Relaxed structures: Al0.0625Ga0.9375As0.5625Sb0.4375/In0.4375Al0.0625Ga0.5As on InP(001)

Each layer is strained to the substrate's lattice, and an alloy is one quasirandom cell.

A superlattice of the two layers (Al4As39Ga32In12Sb9), relaxed in r2SCAN:
96
Lattice="8.3226 0 0 0 8.3226 0 0 0 34.8549" pbc="T T T"
Ga 4.235 4.148 0.815
Ga 8.248 4.182 0.789
Al 0.009 8.307 0.833
Ga 4.156 0.005 0.859
As 2.084 0.013 2.223
As 6.238 4.163 2.244
As 6.242 8.309 2.196
Sb 2.081 4.151 2.283
Ga 6.242 2.041 3.62
Ga 6.175 6.267 3.594
Ga 2.081 1.961 3.724
Ga 2.164 6.364 3.672
As 4.182 2.032 5.043
As 8.303 2.008 5.056
As 4.185 6.296 5.058
Sb 8.314 6.277 5.12
Ga 4.165 4.159 6.334
Ga 0 4.02 6.447
Ga 4.18 0.013 6.516
Ga 8.308 0.106 6.627
As 6.212 0.046 7.949
As 2.112 0.045 7.954
Sb 2.116 4.129 7.951
Sb 6.21 4.129 7.953
Ga 6.244 6.363 9.346
Ga 2.076 6.346 9.374
Ga 2.186 1.99 9.483
Ga 6.141 1.971 9.461
As 4.18 2.015 10.923
Sb 4.178 6.285 10.921
Sb 8.307 2.028 10.955
Sb 8.301 6.305 10.954
Ga 4.245 4.041 12.306
Ga 4.166 0.1 12.458
Ga 8.208 4.161 12.457
Al 8.317 0.012 12.636
Sb 2.128 4.135 13.838
As 2.146 0.047 13.898
As 6.173 0.04 13.906
As 6.164 4.12 13.856
Ga 6.081 6.237 15.197
Ga 6.188 2.082 15.339
Ga 2.246 6.332 15.263
Ga 2.12 2.013 15.384
As 8.317 2.059 16.642
Sb 8.31 6.252 16.559
As 4.152 2.063 16.819
As 4.18 6.266 16.78
Ga 4.146 4.174 18.158
Al 4.167 8.313 18.224
In 8.32 0.05 18.291
In 0.028 4.101 18.25
As 6.119 4.148 19.611
As 6.124 0.017 19.691
As 2.217 4.233 19.693
As 2.197 8.242 19.727
In 2.157 2.093 21.219
In 6.16 2.113 21.239
Ga 2.143 6.22 21.161
In 6.195 6.213 21.2
As 0.119 6.147 22.579
As 0.003 2.185 22.704
As 4.051 6.239 22.723
As 4.152 2.077 22.889
Ga 0.046 4.203 24.106
Ga 4.126 4.204 24.141
In 0.035 8.29 24.111
Ga 4.119 8.275 24.151
As 6.238 4.268 25.439
As 2.095 4.167 25.549
As 6.139 8.217 25.526
As 2.178 -0.001 25.636
Ga 2.124 6.221 26.946
Ga 6.186 6.219 26.935
Ga 2.132 2.105 26.959
In 6.184 2.105 26.955
As 8.319 6.236 28.192
As 0.108 2.085 28.313
As 4.15 6.222 28.4
As 4.043 2.102 28.517
In 0.039 4.207 29.821
In 0.057 8.276 29.805
Al 4.112 8.287 29.82
Ga 4.117 4.202 29.857
As 6.153 4.168 31.225
As 6.149 8.314 31.166
As 2.166 4.28 31.366
As 2.18 8.2 31.356
In 2.101 2.081 32.804
In 6.221 2.054 32.751
In 6.211 6.266 32.777
Ga 2.127 6.238 32.862
As 8.299 2.067 34.342
As 4.104 6.25 34.34
As 0.069 6.258 34.265
As 4.185 2.064 34.365
